Computed properties of CaCuPCl (Pmmm)

This crystal was built from CaHgPBr (Pmm2; itself a randomly generated crystal) by replacing Br by Cl, then replacing Hg by Cu.

How was it computed?
PBE+D3(BJ): plane-wave DFT (GPAW), gave the structure

Computing times, on virtual CPUs of a shared server
Method | k-points | One run
PBE+D3(BJ) (GPAW) | 9×8×8 | 87 s on 2 CPUs
One run is the wall time to compute the 4-atom cell from scratch, at fixed geometry with those k-points, plus any analysis of its bands, orbitals and charges, which differs between methods.

The cell's proportions changed by 70% as it relaxed. A machine-learned potential finds that this structure, once disturbed, distorts and gains at least 194 meV per atom. The density of states is a broadened average over interpolated bands, and can be 20% or more from the value at the Fermi level itself. The formation energy's elemental references include orthorhombic P. The Fermi velocity is from interpolated bands, which at times puts it 10 to 20% too low.

Where are the atoms?
Orthorhombic, Pmmm (No. 47), with a = 3.522 Å, b = 4.303 Å, c = 5.738 Å
P 1e (0, 1/2, 0)
Ca 1g (0, 1/2, 1/2)
Cl 1d (1/2, 0, 1/2)
Cu 1a (0, 0, 0)

What is known of its stability?
At 0 K, PBE+D3(BJ) finds it unstable, with imaginary vibration at the zone centre (down to 40i cm⁻¹).

What does the calculation predict?
Property | PBE+D3(BJ)
Formation energy (eV/atom) | −0.845
Volume per atom (Å³) | 21.74
Density of states at E_F (states/eV per atom) | 0.25
Highest phonon at Γ (cm⁻¹) | 487
Mean Fermi velocity (10⁵ m/s) | 4.9

It has no band gap in PBE+D3(BJ), and the states at the Fermi level are mainly Cu d and P p.